Relaxed structures: P6/mmm ThNi2(0001) on Fm-3m SrO(100)

7 cells of ThNi2(0001) on 8 of SrO(100), with [1-100] along [011]; the film is strained by +3.4% and +2.3% in the plane and −3.6% along its normal. The learned potential PET-MAD placed the film on the substrate, for up to three pairs of terminations. DFT then relaxed up to 6 Å on each side of the interface, with the rest of the substrate held and the rest of the film rigid, and the same atoms of each slab alone.

The interface (56 Ni, 56 O, 56 Sr and 28 Th atoms), relaxed in r2SCAN+rVV10:
196
Lattice="-7.2816 0 0 -3.6408 -14.5632 0 0 0 43.2" pbc="T T F"
Sr -7.282 -10.922 6.589
Sr -3.641 -10.922 6.589
Sr -7.282 -7.282 6.589
Sr -3.641 -7.282 6.589
Sr -7.282 -3.641 6.589
Sr -3.641 -3.641 6.589
Sr -3.641 0 6.589
Sr 0 0 6.589
O -9.103 -12.747 6.66
O -5.462 -12.747 6.66
O -9.103 -9.106 6.66
O -5.462 -9.106 6.66
O -5.462 -5.466 6.66
O -1.821 -5.466 6.66
O -5.462 -1.825 6.66
O -1.821 -1.825 6.66
Sr -9.102 -12.741 9.139
Sr -5.461 -12.741 9.139
O -7.283 -10.921 9.14
O -3.642 -10.921 9.14
Sr -9.102 -9.1 9.139
Sr -5.461 -9.1 9.139
O -7.283 -7.28 9.14
O -3.642 -7.28 9.14
Sr -5.461 -5.46 9.139
Sr -1.82 -5.46 9.139
O -7.283 -3.639 9.14
O -3.642 -3.639 9.14
Sr -5.461 -1.819 9.139
Sr -1.82 -1.819 9.139
O -3.642 0.001 9.14
O -0.001 0.001 9.14
O -9.102 -12.743 11.721
O -5.461 -12.743 11.721
Sr -7.282 -10.922 11.721
Sr -3.641 -10.922 11.721
O -9.102 -9.102 11.721
O -5.461 -9.102 11.721
Sr -7.282 -7.282 11.721
Sr -3.641 -7.282 11.721
O -5.461 -5.461 11.721
O -1.82 -5.461 11.721
Sr -7.282 -3.641 11.721
Sr -3.641 -3.641 11.721
O -5.461 -1.82 11.721
O -1.82 -1.82 11.721
Sr -3.641 0 11.721
Sr 0 0 11.721
Sr -9.102 -12.743 14.295
Sr -5.461 -12.743 14.295
O -7.282 -10.922 14.295
O -3.641 -10.922 14.295
Sr -9.102 -9.102 14.295
Sr -5.461 -9.102 14.295
O -7.282 -7.282 14.295
O -3.641 -7.282 14.295
Sr -5.461 -5.461 14.295
Sr -1.82 -5.461 14.295
O -7.282 -3.641 14.295
O -3.641 -3.641 14.295
Sr -5.461 -1.82 14.295
Sr -1.82 -1.82 14.295
O -3.641 0 14.295
O 0 0 14.295
O -9.102 -12.743 16.869
O -5.461 -12.743 16.869
Sr -7.282 -10.922 16.869
Sr -3.641 -10.922 16.869
O -9.102 -9.102 16.869
O -5.461 -9.102 16.869
Sr -7.282 -7.282 16.869
Sr -3.641 -7.282 16.869
O -5.461 -5.461 16.869
O -1.82 -5.461 16.869
Sr -7.282 -3.641 16.869
Sr -3.641 -3.641 16.869
O -5.461 -1.82 16.869
O -1.82 -1.82 16.869
Sr -3.641 0 16.869
Sr 0 0 16.869
Sr -9.091 -12.737 19.446
Sr -5.469 -12.737 19.446
O -3.639 -10.966 19.381
O -7.28 -10.947 19.402
Sr -9.101 -9.097 19.357
Sr -5.46 -9.098 19.357
O -3.639 -7.259 19.412
O -7.28 -7.243 19.407
Sr -5.45 -5.472 19.462
Sr -1.829 -5.472 19.463
O -7.28 -3.635 19.529
O -3.639 -3.634 19.507
Sr -5.462 -1.819 19.495
Sr -1.817 -1.819 19.496
O -7.28 -0.003 19.524
O -3.639 -0.004 19.498
O -9.108 -9.12 21.729
O -5.451 -9.121 21.729
Sr -3.639 -10.885 21.89
O -9.067 -12.662 22.019
O -5.491 -12.663 22.019
Sr -7.28 -10.745 21.98
Sr -3.638 -7.478 22.019
Sr -7.28 -7.353 21.954
O -5.426 -5.537 22.031
O -1.849 -5.533 22.032
Sr -7.278 -14.482 22.074
Sr -3.637 -14.512 22.144
Sr -7.276 -3.679 22.129
Sr -3.637 -3.697 22.085
O -5.428 -1.809 22.063
O -1.848 -1.806 22.062
Ni -8.887 -12.376 23.935
Ni -5.673 -12.373 23.938
Ni -5.241 -5.777 23.942
Ni -2.039 -5.779 23.945
Ni -5.238 -1.772 23.981
Ni -2.035 -1.774 23.982
Ni -9.648 -10.013 24.463
Ni -4.919 -10.006 24.453
Ni -8.516 -7.996 24.651
Ni -6.051 -7.994 24.654
Ni -6.016 -3.816 24.935
Ni -1.227 -3.812 24.915
Ni -9.672 -14.302 24.985
Ni -4.852 -14.301 24.974
Th -7.279 -10.332 25.936
Th -7.262 -14.29 25.964
Th -3.642 -11.925 25.969
Th -3.641 -7.84 25.974
Th -3.62 -3.822 25.977
Th -7.285 -6.037 26.057
Th -7.275 -1.795 26.157
Ni -9.696 -14.208 27.724
Ni -4.842 -14.2 27.721
Ni -8.481 -8.05 27.81
Ni -6.078 -8.048 27.805
Ni -6.033 -3.878 27.753
Ni -1.227 -3.876 27.762
Ni -8.473 -12.155 27.874
Ni -6.075 -12.149 27.878
Ni -9.709 -10.084 27.866
Ni -4.837 -10.073 27.875
Ni -4.835 -5.962 27.896
Ni -2.434 -5.962 27.902
Ni -4.829 -1.751 27.906
Ni -2.428 -1.748 27.907
Th -7.271 -14.253 29.636
Th -3.631 -12.172 29.636
Th -7.271 -10.092 29.636
Th -3.631 -8.011 29.636
Th -7.271 -5.931 29.636
Th -3.631 -3.85 29.636
Th -7.271 -1.77 29.636
Ni -9.703 -14.253 31.448
Ni -4.841 -14.254 31.447
Ni -8.482 -12.173 31.447
Ni -6.062 -12.172 31.448
Ni -9.703 -10.092 31.448
Ni -4.841 -10.093 31.447
Ni -8.482 -8.012 31.447
Ni -6.062 -8.011 31.448
Ni -4.841 -5.932 31.447
Ni -2.421 -5.931 31.448
Ni -6.062 -3.851 31.448
Ni -1.2 -3.851 31.447
Ni -4.841 -1.771 31.447
Ni -2.421 -1.77 31.448
Th -7.279 -14.255 33.19
Th -3.638 -12.174 33.19
Th -7.279 -10.094 33.19
Th -3.638 -8.013 33.19
Th -7.279 -5.933 33.19
Th -3.638 -3.852 33.19
Th -7.279 -1.772 33.19
Ni -9.693 -14.251 35.167
Ni -4.828 -14.253 35.164
Ni -8.469 -12.172 35.164
Ni -6.052 -12.171 35.167
Ni -9.693 -10.09 35.167
Ni -4.828 -10.092 35.164
Ni -8.469 -8.011 35.164
Ni -6.052 -8.01 35.167
Ni -4.828 -5.931 35.164
Ni -2.411 -5.929 35.167
Ni -1.187 -3.851 35.164
Ni -6.052 -3.849 35.167
Ni -4.828 -1.77 35.164
Ni -2.411 -1.768 35.167
Th -7.267 -14.247 36.644
Th -3.626 -12.166 36.644
Th -7.267 -10.086 36.644
Th -3.626 -8.005 36.644
Th -7.267 -5.925 36.644
Th -3.626 -3.844 36.644
Th -7.267 -1.764 36.644

The strained slab of P6/mmm ThNi2(0001) alone (56 Ni and 28 Th atoms), relaxed in r2SCAN+rVV10:
84
Lattice="-7.2816 0 0 -3.6408 -14.5632 0 0 0 25.6" pbc="T T F"
Ni -9.72 -14.248 6.651
Ni -4.835 -14.246 6.651
Ni -8.476 -12.165 6.651
Ni -6.08 -12.167 6.651
Ni -9.72 -10.087 6.651
Ni -4.835 -10.085 6.651
Ni -8.476 -8.005 6.651
Ni -6.08 -8.007 6.651
Ni -4.835 -5.924 6.651
Ni -2.439 -5.926 6.651
Ni -6.08 -3.846 6.651
Ni -1.194 -3.844 6.651
Ni -4.835 -1.763 6.651
Ni -2.439 -1.765 6.651
Th -7.278 -14.245 8.229
Th -3.637 -12.165 8.229
Th -7.278 -10.085 8.229
Th -3.637 -8.004 8.229
Th -7.278 -5.924 8.229
Th -3.637 -3.843 8.229
Th -7.278 -1.763 8.229
Ni -9.713 -14.247 10.16
Ni -4.839 -14.245 10.162
Ni -8.479 -12.164 10.162
Ni -6.072 -12.167 10.16
Ni -9.713 -10.086 10.16
Ni -4.839 -10.084 10.162
Ni -8.479 -8.003 10.162
Ni -6.072 -8.006 10.16
Ni -4.839 -5.923 10.162
Ni -2.432 -5.926 10.16
Ni -6.072 -3.845 10.16
Ni -1.198 -3.842 10.162
Ni -4.839 -1.762 10.162
Ni -2.432 -1.765 10.16
Th -7.279 -14.244 11.895
Th -3.638 -12.164 11.895
Th -7.279 -10.083 11.895
Th -3.638 -8.003 11.895
Th -7.279 -5.922 11.895
Th -3.638 -3.842 11.895
Th -7.279 -1.762 11.895
Ni -9.711 -14.244 13.707
Ni -4.849 -14.245 13.705
Ni -8.49 -12.165 13.705
Ni -6.07 -12.164 13.707
Ni -9.711 -10.084 13.707
Ni -4.849 -10.084 13.705
Ni -8.49 -8.004 13.705
Ni -6.07 -8.003 13.707
Ni -4.849 -5.923 13.705
Ni -2.429 -5.923 13.707
Ni -6.07 -3.842 13.707
Ni -1.208 -3.843 13.705
Ni -4.849 -1.762 13.705
Ni -2.429 -1.762 13.707
Th -7.287 -14.246 15.448
Th -3.646 -12.166 15.448
Th -7.287 -10.085 15.448
Th -3.646 -8.005 15.448
Th -7.287 -5.924 15.448
Th -3.646 -3.844 15.448
Th -7.287 -1.763 15.448
Ni -9.7 -14.243 17.426
Ni -4.836 -14.244 17.422
Ni -8.476 -12.164 17.422
Ni -6.06 -12.162 17.426
Ni -9.7 -10.082 17.426
Ni -4.836 -10.083 17.422
Ni -8.476 -8.003 17.422
Ni -6.06 -8.001 17.426
Ni -4.836 -5.923 17.422
Ni -2.419 -5.921 17.426
Ni -6.06 -3.84 17.426
Ni -1.195 -3.842 17.422
Ni -4.836 -1.762 17.422
Ni -2.419 -1.76 17.426
Th -7.274 -14.238 18.903
Th -3.634 -12.158 18.903
Th -7.274 -10.077 18.903
Th -3.634 -7.997 18.903
Th -7.274 -5.916 18.903
Th -3.634 -3.836 18.903
Th -7.274 -1.755 18.903

The strained slab of P6/mmm ThNi2(0001) alone (56 Ni and 28 Th atoms), relaxed in r2SCAN+rVV10:
84
Lattice="-7.2816 0 0 -3.6408 -14.5632 0 0 0 25.6" pbc="T T F"
Th -9.097 -14.31 6.67
Th -5.456 -12.229 6.67
Th -9.097 -10.149 6.67
Th -5.456 -8.069 6.67
Th -1.815 -5.988 6.67
Th -5.456 -3.908 6.67
Th -1.815 -1.827 6.67
Ni -6.668 -14.312 8.132
Ni -4.245 -14.312 8.134
Ni -10.309 -12.232 8.132
Ni -7.886 -12.232 8.134
Ni -6.668 -10.152 8.132
Ni -4.245 -10.151 8.134
Ni -7.886 -8.071 8.134
Ni -3.027 -8.071 8.132
Ni -6.668 -5.991 8.132
Ni -4.245 -5.99 8.134
Ni -7.886 -3.91 8.134
Ni -3.027 -3.91 8.132
Ni -6.668 -1.83 8.132
Ni -4.245 -1.829 8.134
Th -9.101 -14.313 10.115
Th -5.46 -12.233 10.115
Th -9.101 -10.152 10.115
Th -5.46 -8.072 10.115
Th -1.819 -5.992 10.115
Th -5.46 -3.911 10.115
Th -1.819 -1.831 10.115
Ni -6.668 -14.313 11.89
Ni -4.248 -14.312 11.892
Ni -10.309 -12.233 11.89
Ni -7.889 -12.232 11.892
Ni -6.668 -10.152 11.89
Ni -4.248 -10.151 11.892
Ni -7.889 -8.071 11.892
Ni -3.027 -8.072 11.89
Ni -6.668 -5.991 11.89
Ni -4.248 -5.99 11.892
Ni -7.889 -3.91 11.892
Ni -3.027 -3.911 11.89
Ni -6.668 -1.83 11.89
Ni -4.248 -1.83 11.892
Th -9.098 -14.312 13.704
Th -5.457 -12.232 13.704
Th -9.098 -10.151 13.704
Th -5.457 -8.071 13.704
Th -1.816 -5.99 13.704
Th -5.457 -3.91 13.704
Th -1.816 -1.829 13.704
Ni -6.663 -14.316 15.438
Ni -4.245 -14.316 15.441
Ni -10.304 -12.236 15.438
Ni -7.885 -12.236 15.441
Ni -6.663 -10.156 15.438
Ni -4.245 -10.155 15.441
Ni -7.885 -8.075 15.441
Ni -3.022 -8.075 15.438
Ni -6.663 -5.995 15.438
Ni -4.245 -5.994 15.441
Ni -7.885 -3.914 15.441
Ni -3.022 -3.914 15.438
Ni -6.663 -1.834 15.438
Ni -4.245 -1.833 15.441
Th -9.09 -14.31 17.327
Th -5.449 -12.23 17.327
Th -9.09 -10.149 17.327
Th -5.449 -8.069 17.327
Th -1.809 -5.989 17.327
Th -5.449 -3.908 17.327
Th -1.809 -1.828 17.327
Ni -6.656 -14.314 18.904
Ni -4.237 -14.315 18.904
Ni -10.297 -12.233 18.904
Ni -7.878 -12.235 18.904
Ni -6.656 -10.153 18.904
Ni -4.237 -10.154 18.904
Ni -7.878 -8.074 18.904
Ni -3.015 -8.072 18.904
Ni -6.656 -5.992 18.904
Ni -4.237 -5.993 18.904
Ni -7.878 -3.913 18.904
Ni -3.015 -3.912 18.904
Ni -6.656 -1.831 18.904
Ni -4.238 -1.832 18.904
